Relaxed structures from a DFT study of Ti on Si's site at the Si core of the basal 90° Shockley partial in SiC (P63mc)

They can include metastable forms and reference structures, such as a clean host or a free molecule. Learned potentials proposed many of the starting structures, and made any amorphous part.

The defect in the dipole's cell (C448Si447Ti, charge +2), relaxed in r2SCAN:
896
Lattice="19.5527 -20.1928 -1.5565 17.7566 20.1928 1.5522 0 0 12.3107" pbc="T T T"
Si 8.973 -2.385 -0.185
C 8.888 -5.503 -0.063
C 17.578 -17.959 -0.017
Si 19.377 -17.338 -0.011
C 19.458 -15.447 -0.012
Si 15.956 -14.777 -0.014
Si 21.249 -14.825 -0.012
C 15.977 -12.894 -0.013
C 21.285 -12.923 -0.013
Si 14.214 -12.262 -0.014
Si 19.516 -12.287 -0.012
Si 24.854 -12.316 -0.019
C 14.207 -10.394 -0.014
C 19.52 -10.397 -0.011
C 24.864 -10.404 -0.013
Si 12.431 -9.782 -0.016
Si 17.743 -9.763 -0.011
Si 23.081 -9.766 -0.011
Si 28.432 -9.766 -0.015
C 12.411 -7.912 -0.02
C 17.718 -7.872 -0.009
C 23.068 -7.856 -0.007
C 28.435 -7.83 -0.008
Si 8.882 -7.35 -0.036
Si 14.17 -7.278 -0.012
Si 19.486 -7.245 -0.007
Si 24.847 -7.219 -0.007
Si 30.222 -7.196 -0.01
C 14.128 -5.403 -0.007
C 19.433 -5.354 -0.004
C 24.812 -5.309 -0.002
C 30.233 -5.251 -0.008
Si 10.642 -4.884 -0.019
Si 5.406 -4.813 -0.022
Si 15.872 -4.747 -0.004
Si 21.194 -4.716 -0.004
Si 26.593 -4.661 0.01
Si 32.062 -4.674 -0.009
C 10.652 -3.054 -0.007
C 5.487 -2.927 -0.019
C 15.775 -2.856 0.005
C 21.087 -2.819 -0.003
C 32.119 -2.756 -0.011
C 26.519 -2.742 0.036
Si 13.988 -2.252 0.006
Si 3.787 -2.239 0.01
Si 19.265 -2.204 0.002
Si 24.644 -2.16 0.011
Si 30.325 -2.078 -0.041
C 13.79 -0.365 0.031
C 19.074 -0.317 0.007
C 24.394 -0.267 0.021
C 36.001 -0.299 -0.008
C 4.052 -0.347 0.07
Si 5.933 0.242 0.122
Si 11.994 0.23 0.073
Si 9.408 0.204 1.203
C 8.07 -3.028 1.363
C 8.972 2.095 1.414
C 20.232 -17.98 1.531
C 22.122 -15.468 1.529
C 16.811 -15.425 1.525
Si 23.924 -14.855 1.522
Si 18.593 -14.803 1.527
C 13.331 -12.873 1.525
C 18.626 -12.91 1.527
C 23.955 -12.943 1.522
Si 16.862 -12.275 1.526
Si 22.18 -12.3 1.526
C 11.551 -10.405 1.523
C 16.861 -10.395 1.527
C 22.189 -10.4 1.528
C 27.539 -10.41 1.523
Si 9.773 -9.802 1.52
Si 15.086 -9.769 1.526
Si 20.407 -9.766 1.529
Si 25.758 -9.764 1.526
C 9.764 -7.941 1.51
C 15.062 -7.889 1.526
C 20.386 -7.866 1.532
C 25.755 -7.839 1.532
Si 11.528 -7.32 1.525
Si 16.822 -7.255 1.53
Si 22.16 -7.238 1.533
Si 27.54 -7.198 1.535
C 6.254 -5.457 1.515
C 11.507 -5.461 1.53
C 16.77 -5.37 1.534
C 22.111 -5.341 1.536
C 27.53 -5.264 1.546
Si 8.027 -4.876 1.457
Si 13.24 -4.783 1.531
Si 18.523 -4.729 1.536
Si 23.88 -4.7 1.538
Si 29.332 -4.617 1.536
C 2.883 -2.872 1.54
C 13.168 -2.894 1.544
C 18.414 -2.835 1.54
C 23.774 -2.798 1.544
C 29.335 -2.617 1.54
Si 6.37 -2.359 1.526
Si 11.395 -2.309 1.528
Si 16.61 -2.217 1.546
Si 21.935 -2.192 1.542
Si 33.099 -2.163 1.521
C 1.34 -0.317 1.548
C 21.726 -0.305 1.542
C 33.341 -0.269 1.493
Si 19.91 0.324 1.546
Si 35.163 0.346 1.519
C 3.354 2.193 1.55
C 19.747 2.215 1.547
Si 5.186 2.794 1.544
Si 10.758 2.757 1.516
Si 16.162 2.822 1.549
Si 21.487 2.86 1.546
Si 31.89 2.932 1.54
C 5.252 4.695 1.535
C 10.693 4.66 1.532
C 16.075 4.712 1.544
C 21.411 4.74 1.546
C 31.939 4.805 1.54
Si 7.06 5.304 1.509
Si 12.474 5.316 1.541
Si 17.844 5.354 1.545
Si 23.159 5.392 1.548
Si 28.442 5.47 1.539
C 7.079 7.227 1.527
C 12.447 7.228 1.542
C 17.803 7.249 1.544
C 23.128 7.27 1.544
C 28.433 7.326 1.538
Si 10.657 7.853 1.538
Si 16.015 7.87 1.544
Si 21.347 7.883 1.543
Si 26.656 7.921 1.542
C 10.657 9.775 1.543
C 16.007 9.767 1.544
C 21.332 9.76 1.542
C 26.646 9.777 1.535
Si 14.229 10.405 1.544
Si 19.559 10.394 1.543
Si 24.868 10.384 1.538
C 24.865 12.249 1.534
C 14.247 12.315 1.547
C 19.571 12.285 1.544
Si 16.038 12.932 1.546
Si 21.346 12.897 1.541
C 16.087 14.829 1.548
C 21.386 14.779 1.542
Si 17.887 15.45 1.549
Si 27.428 -2.127 1.576
C 11.158 -0.419 1.594
C 16.402 -0.331 1.562
C 27.241 -0.196 1.649
Si 3.153 0.302 1.566
Si 14.576 0.286 1.586
Si 25.178 0.428 1.556
Ti 29.692 0.385 1.635
C 14.391 2.179 1.553
C 25.006 2.283 1.554
C 30.121 2.352 1.556
Si 26.704 2.989 1.58
C 26.686 4.833 1.55
C 17.993 17.348 1.554
Si 16.247 17.998 1.55
C 6.744 -0.524 1.758
C 8.277 -0.527 2.471
Si 8.806 -2.357 2.906
Si 8.881 -7.337 3.044
C 8.876 -5.479 3.019
Si 10.616 -4.828 3.05
Si 32.589 0.391 3.041
Si 7.946 2.717 2.972
C 7.958 4.641 3.026
C 17.578 -17.961 3.063
Si 19.375 -17.338 3.068
C 19.456 -15.448 3.066
Si 15.955 -14.778 3.065
Si 21.247 -14.824 3.066
C 15.977 -12.896 3.065
C 21.283 -12.923 3.065
Si 14.213 -12.266 3.066
Si 19.514 -12.288 3.066
Si 24.856 -12.318 3.059
C 14.208 -10.399 3.065
C 19.519 -10.397 3.068
C 24.865 -10.405 3.065
Si 12.434 -9.787 3.062
Si 17.742 -9.765 3.067
Si 23.081 -9.767 3.067
Si 28.432 -9.765 3.064
C 12.417 -7.922 3.058
C 17.717 -7.874 3.069
C 23.068 -7.856 3.071
C 28.436 -7.829 3.073
Si 14.172 -7.279 3.063
Si 19.484 -7.246 3.071
Si 24.847 -7.22 3.072
Si 30.224 -7.199 3.069
C 14.131 -5.403 3.066
C 19.43 -5.356 3.075
C 24.813 -5.309 3.078
C 30.239 -5.258 3.072
Si 5.407 -4.819 3.064
Si 15.871 -4.745 3.073
Si 21.192 -4.719 3.076
Si 26.593 -4.656 3.089
Si 32.075 -4.692 3.069
C 5.492 -2.941 3.072
C 10.574 -2.934 3.058
C 15.771 -2.852 3.082
C 21.079 -2.823 3.08
C 32.154 -2.79 3.067
C 26.517 -2.733 3.107
Si 3.782 -2.249 3.079
Si 13.979 -2.246 3.088
Si 19.261 -2.204 3.081
Si 24.643 -2.168 3.083
Si 30.379 -2.124 3.092
C 3.971 -0.351 3.109
C 13.705 -0.364 3.143
C 19.062 -0.318 3.078
C 24.401 -0.278 3.069
C 30.849 -0.273 3.087
C 35.993 -0.298 3.069
Si 5.767 0.239 3.146
Si 0.505 0.323 3.09
Si 17.255 0.311 3.09
Si 22.548 0.348 3.074
C 6.071 2.13 3.067
C 11.669 2.121 3.088
C 17.083 2.203 3.085
C 22.385 2.234 3.083
C 32.715 2.271 3.074
C 27.544 2.412 3.134
Si 2.492 2.83 3.091
Si 13.459 2.783 3.092
Si 18.836 2.841 3.082
Si 24.108 2.898 3.1
Si 34.5 2.884 3.076
Si 29.295 3.025 3.091
C 13.383 4.682 3.082
C 18.752 4.727 3.082
C 24.055 4.77 3.087
C 29.311 4.864 3.081
Si 9.763 5.277 3.066
Si 15.162 5.336 3.084
Si 20.508 5.37 3.082
Si 25.796 5.44 3.093
Si 31.083 5.454 3.077
C 9.761 7.208 3.076
C 15.125 7.24 3.083
C 20.469 7.257 3.081
C 25.779 7.303 3.081
Si 7.98 7.858 3.07
Si 13.335 7.861 3.082
Si 18.687 7.877 3.082
Si 23.999 7.9 3.08
Si 29.316 7.93 3.079
C 13.331 9.772 3.083
C 18.674 9.764 3.082
C 23.986 9.765 3.077
Si 11.551 10.421 3.081
Si 16.899 10.399 3.082
Si 22.212 10.388 3.08
C 16.916 12.299 3.083
C 22.216 12.267 3.079
C 11.561 12.354 3.084
Si 18.699 12.917 3.083
Si 23.989 12.869 3.072
Si 13.362 12.956 3.082
C 18.748 14.808 3.085
C 13.397 14.864 3.082
Si 20.536 15.426 3.084
Si 15.214 15.472 3.085
C 15.308 17.375 3.086
Si 18.907 17.979 3.093
Si 11.824 0.221 3.189
Si 27.72 0.591 3.344
Si 8.341 0.213 4.294
C 8.056 -3.006 4.496
Si 30.018 0.538 4.481
C 8.8 2.081 4.503
C 20.232 -17.979 4.605
C 22.122 -15.466 4.603
C 16.806 -15.432 4.603
Si 23.923 -14.853 4.597
Si 18.59 -14.807 4.605
C 13.326 -12.884 4.604
C 18.624 -12.913 4.605
C 23.955 -12.942 4.597
Si 16.86 -12.277 4.605
Si 22.18 -12.3 4.603
C 11.551 -10.405 4.6
C 16.86 -10.396 4.606
C 22.189 -10.399 4.606
C 27.539 -10.412 4.6
Si 9.774 -9.803 4.595
Si 15.086 -9.768 4.604
Si 20.408 -9.765 4.607
Si 25.759 -9.764 4.605
C 9.765 -7.943 4.582
C 15.061 -7.887 4.604
C 20.388 -7.865 4.61
C 25.756 -7.839 4.61
Si 11.527 -7.317 4.588
Si 16.821 -7.254 4.608
Si 22.162 -7.235 4.611
Si 27.538 -7.195 4.616
C 6.255 -5.463 4.596
C 11.506 -5.455 4.582
C 16.769 -5.37 4.612
C 22.114 -5.337 4.616
C 27.524 -5.257 4.628
Si 8.018 -4.867 4.556
Si 13.246 -4.794 4.605
Si 18.522 -4.728 4.615
Si 23.886 -4.693 4.62
Si 29.324 -4.618 4.613
C 2.885 -2.866 4.62
C 13.182 -2.915 4.616
C 18.412 -2.835 4.62
C 23.786 -2.791 4.626
C 29.317 -2.637 4.612
Si 11.414 -2.362 4.628
Si 6.374 -2.3 4.609
Si 16.611 -2.217 4.622
Si 21.935 -2.187 4.619
Si 33.118 -2.17 4.603
C 1.355 -0.318 4.638
C 16.415 -0.33 4.629
C 21.699 -0.303 4.6
C 33.36 -0.275 4.598
Si 14.601 0.288 4.644
Si 19.894 0.325 4.613
Si 35.169 0.343 4.613
Si 25.121 0.379 4.643
C 3.369 2.187 4.633
C 14.407 2.181 4.626
C 19.736 2.216 4.62
C 24.979 2.271 4.641
C 30.118 2.369 4.617
Si 10.688 2.684 4.6
Si 5.206 2.78 4.628
Si 16.169 2.825 4.624
Si 21.476 2.861 4.62
Si 31.896 2.94 4.615
C 10.66 4.62 4.611
C 5.259 4.685 4.615
C 16.08 4.714 4.622
C 21.407 4.743 4.619
C 26.672 4.839 4.641
C 31.936 4.806 4.615
Si 7.067 5.291 4.588
Si 12.457 5.295 4.618
Si 17.847 5.355 4.622
Si 23.152 5.404 4.619
Si 28.434 5.463 4.629
C 7.082 7.219 4.605
C 12.439 7.217 4.619
C 17.805 7.25 4.621
C 23.124 7.278 4.617
C 28.431 7.322 4.619
Si 10.655 7.853 4.615
Si 16.017 7.871 4.621
Si 21.345 7.886 4.619
Si 26.655 7.919 4.62
C 10.657 9.775 4.618
C 16.007 9.767 4.621
C 21.33 9.762 4.619
C 26.645 9.775 4.612
Si 14.23 10.407 4.62
Si 19.558 10.395 4.621
Si 24.868 10.385 4.615
C 14.246 12.318 4.62
C 19.57 12.285 4.621
C 24.866 12.254 4.611
Si 16.038 12.932 4.622
Si 21.345 12.897 4.619
C 16.087 14.829 4.622
C 21.385 14.777 4.62
Si 17.887 15.451 4.624
C 17.993 17.351 4.63
Si 16.245 17.997 4.626
Si 27.383 -2.087 4.668
C 6.593 -0.404 4.688
Si 3.18 0.297 4.666
Si 26.674 2.992 4.676
C 11.028 -0.532 4.838
C 26.946 -0.227 4.797
C 9.485 -0.554 5.514
Si 8.973 -2.385 5.971
C 17.58 -17.963 6.136
Si 19.376 -17.34 6.143
C 19.457 -15.449 6.143
Si 15.948 -14.787 6.141
Si 21.248 -14.825 6.143
C 15.973 -12.901 6.142
C 21.285 -12.924 6.142
Si 14.212 -12.265 6.14
Si 19.515 -12.288 6.143
Si 24.855 -12.316 6.136
C 14.206 -10.396 6.141
C 19.52 -10.397 6.145
C 24.864 -10.404 6.142
Si 12.431 -9.782 6.139
Si 17.743 -9.764 6.144
Si 23.082 -9.764 6.145
Si 28.433 -9.769 6.14
C 12.411 -7.912 6.135
C 17.718 -7.872 6.146
C 23.072 -7.851 6.149
C 28.439 -7.837 6.146
Si 8.881 -7.35 6.119
Si 14.17 -7.277 6.143
Si 19.485 -7.244 6.149
Si 30.23 -7.212 6.138
C 8.887 -5.503 6.092
C 14.128 -5.402 6.148
C 30.252 -5.289 6.133
Si 10.642 -4.884 6.137
Si 5.406 -4.813 6.134
Si 32.075 -4.692 6.142
C 10.652 -3.054 6.148
C 5.486 -2.927 6.136
C 32.152 -2.78 6.134
Si 30.367 -2.125 6.129
C 24.249 -0.277 6.13
C 36.007 -0.302 6.147
C 30.623 -0.226 6.069
Si 22.496 0.345 6.144
Si 32.511 0.38 6.116
C 11.696 2.122 6.144
C 32.697 2.26 6.147
Si 7.957 2.721 6.091
C 7.962 4.644 6.126
Si 9.764 5.281 6.145
Si 7.98 7.858 6.147
Si 24.852 -7.213 6.151
C 19.431 -5.354 6.153
C 24.823 -5.296 6.159
Si 15.872 -4.746 6.152
Si 21.192 -4.715 6.154
Si 26.608 -4.635 6.185
C 15.775 -2.855 6.161
C 21.08 -2.818 6.158
C 26.558 -2.688 6.237
Si 13.989 -2.252 6.162
Si 3.786 -2.239 6.165
Si 19.261 -2.201 6.16
Si 24.634 -2.137 6.18
C 13.792 -0.364 6.187
C 4.051 -0.347 6.226
C 19.064 -0.315 6.164
Si 11.995 0.23 6.229
Si 0.501 0.323 6.166
Si 17.247 0.311 6.173
C 6.101 2.139 6.184
C 17.08 2.203 6.166
C 22.36 2.238 6.157
C 27.522 2.364 6.216
Si 2.49 2.832 6.166
Si 13.472 2.795 6.156
Si 18.835 2.839 6.163
Si 24.071 2.933 6.159
Si 34.49 2.875 6.154
Si 29.269 2.962 6.179
C 13.389 4.689 6.157
C 18.752 4.726 6.161
C 24.039 4.797 6.155
C 29.3 4.825 6.162
Si 15.166 5.338 6.159
Si 20.509 5.37 6.161
Si 31.07 5.436 6.157
Si 25.786 5.453 6.173
C 9.762 7.21 6.152
C 15.128 7.241 6.159
C 20.471 7.257 6.16
C 25.774 7.312 6.161
Si 13.337 7.86 6.157
Si 18.687 7.877 6.16
Si 23.996 7.903 6.158
Si 29.316 7.931 6.156
C 13.333 9.769 6.157
C 18.673 9.764 6.16
C 23.984 9.767 6.154
Si 11.554 10.416 6.156
Si 16.899 10.399 6.16
Si 22.211 10.389 6.157
C 11.567 12.342 6.157
C 16.915 12.3 6.161
C 22.215 12.268 6.157
Si 18.698 12.918 6.16
Si 23.989 12.866 6.152
Si 13.365 12.95 6.161
C 18.748 14.809 6.162
C 13.405 14.856 6.161
Si 20.536 15.429 6.162
Si 15.218 15.468 6.163
C 15.32 17.369 6.164
Si 18.909 17.979 6.173
Si 5.933 0.242 6.278
Si 27.183 0.554 6.52
Si 9.408 0.204 7.358
C 8.07 -3.028 7.518
Si 8.027 -4.876 7.612
C 33.352 -0.279 7.649
Si 25.092 0.532 7.575
C 8.972 2.096 7.569
C 20.23 -17.98 7.687
C 22.122 -15.468 7.684
C 16.812 -15.428 7.678
Si 23.924 -14.855 7.677
Si 18.592 -14.805 7.68
C 13.331 -12.873 7.679
C 18.626 -12.911 7.681
C 23.955 -12.943 7.677
Si 16.862 -12.275 7.68
Si 22.18 -12.3 7.681
C 11.551 -10.404 7.679
C 16.861 -10.395 7.681
C 22.19 -10.399 7.683
C 27.54 -10.413 7.678
Si 9.773 -9.801 7.676
Si 15.086 -9.769 7.68
Si 20.408 -9.765 7.684
Si 25.759 -9.765 7.681
C 9.764 -7.94 7.665
C 15.062 -7.889 7.681
C 20.388 -7.865 7.687
C 25.758 -7.84 7.687
Si 11.528 -7.32 7.68
Si 16.822 -7.254 7.685
Si 22.162 -7.234 7.688
Si 27.544 -7.202 7.688
C 6.254 -5.457 7.67
C 11.507 -5.461 7.685
C 16.77 -5.37 7.69
C 22.113 -5.337 7.692
C 27.55 -5.276 7.697
Si 13.24 -4.783 7.686
Si 18.522 -4.727 7.692
Si 23.883 -4.69 7.695
Si 29.376 -4.667 7.687
C 2.881 -2.872 7.696
C 13.168 -2.894 7.7
C 18.413 -2.833 7.699
C 23.772 -2.792 7.702
C 29.445 -2.764 7.684
Si 6.37 -2.359 7.681
Si 11.395 -2.309 7.683
Si 16.61 -2.216 7.703
Si 21.934 -2.184 7.699
Si 33.111 -2.175 7.68
Si 27.654 -2.108 7.745
C 11.158 -0.419 7.75
C 1.338 -0.317 7.706
C 16.404 -0.33 7.723
C 21.708 -0.299 7.701
Si 3.151 0.301 7.723
Si 14.577 0.286 7.744
Si 19.902 0.326 7.706
Si 35.163 0.341 7.675
Si 29.934 0.404 7.661
C 3.354 2.192 7.706
C 14.392 2.179 7.709
C 19.738 2.217 7.703
C 30.092 2.293 7.7
C 24.923 2.381 7.707
Si 5.186 2.794 7.7
Si 10.758 2.757 7.672
Si 16.163 2.821 7.706
Si 21.477 2.862 7.701
Si 31.869 2.906 7.693
Si 26.664 3.01 7.738
C 5.252 4.695 7.691
C 10.693 4.66 7.687
C 16.077 4.712 7.7
C 21.407 4.744 7.702
C 31.927 4.786 7.693
C 26.672 4.856 7.718
Si 7.06 5.304 7.664
Si 12.475 5.316 7.696
Si 17.846 5.354 7.701
Si 23.152 5.404 7.704
Si 28.432 5.473 7.695
C 7.079 7.227 7.682
C 12.448 7.228 7.697
C 17.804 7.249 7.699
C 23.125 7.279 7.7
C 28.43 7.33 7.692
Si 10.658 7.852 7.693
Si 16.017 7.87 7.699
Si 21.345 7.886 7.699
Si 26.654 7.925 7.697
C 10.659 9.774 7.696
C 16.008 9.766 7.699
C 21.33 9.762 7.697
C 26.645 9.78 7.69
Si 14.229 10.403 7.699
Si 19.558 10.395 7.698
Si 24.866 10.384 7.693
C 24.864 12.25 7.689
C 14.246 12.314 7.7
C 19.569 12.286 7.699
Si 16.037 12.93 7.7
Si 21.345 12.898 7.697
C 16.087 14.827 7.702
C 21.385 14.78 7.698
Si 17.887 15.449 7.703
C 17.996 17.347 7.708
Si 16.25 17.995 7.705
C 6.744 -0.524 7.913
C 28.172 -0.247 7.852
C 8.277 -0.527 8.626
Si 8.806 -2.357 9.061
C 30.817 -0.247 9.14
Si 7.946 2.718 9.127
C 17.574 -17.959 9.218
Si 19.372 -17.338 9.223
C 19.455 -15.447 9.22
Si 15.963 -14.769 9.217
Si 21.246 -14.824 9.22
C 15.982 -12.89 9.22
C 21.284 -12.923 9.219
Si 14.216 -12.264 9.219
Si 19.515 -12.287 9.22
Si 24.856 -12.318 9.214
C 14.209 -10.397 9.22
C 19.52 -10.396 9.222
C 24.866 -10.405 9.22
Si 12.434 -9.787 9.217
Si 17.743 -9.764 9.221
Si 23.083 -9.764 9.222
Si 28.433 -9.768 9.219
C 12.417 -7.922 9.214
C 17.718 -7.873 9.224
C 23.072 -7.852 9.226
C 28.439 -7.837 9.227
Si 8.881 -7.337 9.199
Si 14.172 -7.279 9.218
Si 19.485 -7.244 9.226
Si 24.852 -7.214 9.226
Si 30.229 -7.211 9.231
C 8.876 -5.479 9.175
C 14.131 -5.403 9.221
C 19.432 -5.354 9.23
C 24.824 -5.299 9.228
C 30.253 -5.288 9.239
Si 5.407 -4.819 9.22
Si 10.616 -4.828 9.205
Si 15.871 -4.744 9.229
Si 21.193 -4.715 9.232
Si 32.08 -4.696 9.229
Si 26.611 -4.644 9.221
C 5.492 -2.941 9.228
C 10.574 -2.935 9.213
C 15.771 -2.852 9.238
C 21.082 -2.819 9.237
C 32.168 -2.796 9.232
C 26.564 -2.707 9.213
Si 3.782 -2.249 9.235
Si 13.979 -2.246 9.244
Si 19.264 -2.203 9.239
Si 24.677 -2.137 9.204
Si 30.404 -2.114 9.214
C 19.073 -0.317 9.246
C 35.985 -0.299 9.232
C 24.427 -0.247 9.174
Si 0.5 0.322 9.249
Si 22.569 0.356 9.217
Si 32.564 0.37 9.2
C 6.071 2.13 9.223
C 11.669 2.121 9.243
C 17.085 2.204 9.244
C 22.371 2.24 9.243
C 32.718 2.261 9.221
Si 2.491 2.829 9.247
Si 13.46 2.783 9.248
Si 18.838 2.841 9.242
Si 34.496 2.878 9.226
Si 29.292 3.021 9.227
C 7.958 4.641 9.182
C 13.384 4.682 9.238
C 18.753 4.727 9.241
C 29.309 4.863 9.226
Si 9.763 5.278 9.221
Si 15.163 5.335 9.24
Si 20.51 5.37 9.241
Si 25.787 5.457 9.25
Si 31.082 5.452 9.23
C 9.761 7.208 9.231
C 15.127 7.239 9.238
C 20.471 7.257 9.239
C 25.775 7.315 9.24
Si 7.98 7.857 9.225
Si 13.337 7.86 9.238
Si 18.687 7.877 9.238
Si 23.996 7.904 9.24
Si 29.316 7.931 9.232
C 13.333 9.77 9.239
C 18.673 9.764 9.237
C 23.984 9.767 9.234
Si 11.554 10.417 9.237
Si 16.899 10.399 9.238
Si 22.211 10.39 9.236
C 11.565 12.345 9.24
C 16.914 12.3 9.24
C 22.215 12.269 9.235
Si 18.697 12.918 9.239
Si 23.988 12.869 9.228
Si 13.363 12.951 9.239
C 18.747 14.808 9.242
C 13.402 14.856 9.24
Si 20.535 15.427 9.239
Si 15.217 15.468 9.241
C 15.317 17.369 9.242
Si 18.905 17.979 9.25
C 3.97 -0.351 9.265
C 13.706 -0.364 9.299
Si 5.766 0.239 9.302
Si 11.824 0.221 9.345
Si 17.26 0.311 9.252
C 27.542 2.386 9.269
Si 24.079 2.931 9.253
C 24.043 4.796 9.255
Si 27.888 0.575 9.506
Si 8.34 0.213 10.449
Si 29.983 0.567 10.582
C 9.765 -7.943 10.738
Si 11.527 -7.317 10.744
C 11.505 -5.455 10.738
Si 8.018 -4.867 10.711
C 8.056 -3.006 10.651
C 29.313 -2.63 10.748
C 8.8 2.081 10.658
C 30.163 2.408 10.749
Si 7.067 5.291 10.744
C 20.23 -17.978 10.761
C 22.121 -15.466 10.758
C 16.811 -15.426 10.758
Si 23.923 -14.853 10.752
Si 18.593 -14.804 10.76
C 13.33 -12.876 10.758
C 18.626 -12.91 10.76
C 23.954 -12.942 10.753
Si 16.864 -12.272 10.76
Si 22.18 -12.3 10.757
C 11.552 -10.405 10.756
C 16.861 -10.393 10.761
C 22.189 -10.399 10.76
C 27.539 -10.412 10.756
Si 9.774 -9.803 10.751
Si 15.086 -9.767 10.759
Si 20.408 -9.764 10.761
Si 25.759 -9.765 10.759
C 15.061 -7.886 10.759
C 20.389 -7.863 10.764
C 25.756 -7.839 10.764
Si 16.822 -7.254 10.763
Si 22.164 -7.233 10.765
Si 27.538 -7.196 10.764
C 6.255 -5.463 10.752
C 16.77 -5.37 10.767
C 22.119 -5.333 10.768
C 27.525 -5.26 10.771
Si 13.246 -4.795 10.76
Si 18.522 -4.729 10.77
Si 23.892 -4.687 10.765
Si 29.325 -4.613 10.758
C 2.884 -2.866 10.776
C 13.182 -2.915 10.771
C 18.413 -2.836 10.775
C 23.804 -2.775 10.76
Si 11.414 -2.362 10.783
Si 6.374 -2.299 10.764
Si 16.611 -2.218 10.778
Si 21.952 -2.186 10.769
Si 33.106 -2.164 10.767
Si 27.381 -2.117 10.793
C 6.593 -0.404 10.843
C 1.353 -0.317 10.795
C 16.416 -0.331 10.786
C 21.757 -0.299 10.772
C 26.916 -0.263 10.836
C 33.331 -0.268 10.77
Si 3.179 0.297 10.821
Si 14.601 0.288 10.8
Si 19.922 0.326 10.779
Si 35.151 0.346 10.775
Si 25.145 0.392 10.758
C 3.368 2.187 10.789
C 14.408 2.181 10.782
C 19.744 2.215 10.783
C 24.989 2.278 10.781
Si 10.688 2.684 10.756
Si 5.206 2.78 10.783
Si 16.17 2.825 10.781
Si 21.483 2.859 10.783
Si 26.683 3 10.778
Si 31.913 2.958 10.757
C 10.66 4.62 10.767
C 5.258 4.685 10.771
C 16.08 4.714 10.778
C 21.409 4.741 10.782
C 26.677 4.843 10.788
C 31.951 4.822 10.766
Si 12.457 5.295 10.773
Si 17.847 5.355 10.778
Si 23.153 5.404 10.787
Si 28.44 5.466 10.773
C 7.082 7.219 10.76
C 12.439 7.217 10.774
C 17.805 7.25 10.777
C 23.124 7.278 10.781
C 28.433 7.325 10.773
Si 10.656 7.853 10.771
Si 16.017 7.871 10.776
Si 21.345 7.886 10.778
Si 26.656 7.922 10.776
C 10.659 9.775 10.775
C 16.007 9.767 10.777
C 21.33 9.762 10.775
C 26.645 9.777 10.769
Si 14.229 10.406 10.777
Si 19.558 10.395 10.776
Si 24.868 10.386 10.771
C 14.245 12.318 10.78
C 19.569 12.285 10.777
C 24.866 12.254 10.766
Si 16.037 12.932 10.779
Si 21.345 12.897 10.775
C 16.085 14.829 10.782
C 21.384 14.778 10.776
Si 17.886 15.452 10.782
C 17.992 17.351 10.788
Si 16.242 17.997 10.786
C 11.027 -0.533 10.994
C 9.484 -0.554 11.669
C 30.572 -0.196 12.191
Si 7.957 2.721 12.246
Si 0.498 0.324 12.321
Si 17.251 0.31 12.327
Si 22.561 0.348 12.326
Si 32.474 0.408 12.291
Si 27.546 0.567 12.316
C 6.101 2.139 12.339
C 11.695 2.122 12.299
C 17.082 2.202 12.323
C 22.388 2.234 12.322
C 32.7 2.279 12.305
C 27.563 2.376 12.325
Si 2.489 2.833 12.321
Si 13.472 2.795 12.311
Si 18.838 2.839 12.32
Si 24.11 2.9 12.318
Si 34.492 2.882 12.309
Si 29.331 2.987 12.302
C 7.962 4.644 12.281
C 13.388 4.689 12.313
C 18.752 4.725 12.318
C 24.055 4.772 12.322
C 29.313 4.841 12.312
Si 9.763 5.281 12.301
Si 15.165 5.339 12.314
Si 20.509 5.368 12.319
Si 25.794 5.446 12.324
Si 31.086 5.449 12.308
C 9.762 7.211 12.308
C 15.127 7.242 12.314
C 20.47 7.256 12.317
C 25.777 7.306 12.317
Si 7.98 7.858 12.302
Si 13.336 7.861 12.312
Si 18.687 7.877 12.316
Si 23.999 7.902 12.317
Si 29.317 7.932 12.31
C 13.333 9.77 12.314
C 18.674 9.763 12.316
C 23.986 9.766 12.311
Si 11.553 10.417 12.317
Si 16.899 10.399 12.316
Si 22.212 10.388 12.313
C 11.566 12.345 12.324
C 16.915 12.3 12.317
C 22.216 12.267 12.312
Si 18.698 12.918 12.317
Si 23.99 12.866 12.307
Si 13.363 12.954 12.322
C 18.748 14.81 12.319
C 13.402 14.86 12.327
Si 20.536 15.429 12.318
Si 15.215 15.471 12.322
C 15.313 17.373 12.327
Si 18.908 17.98 12.329
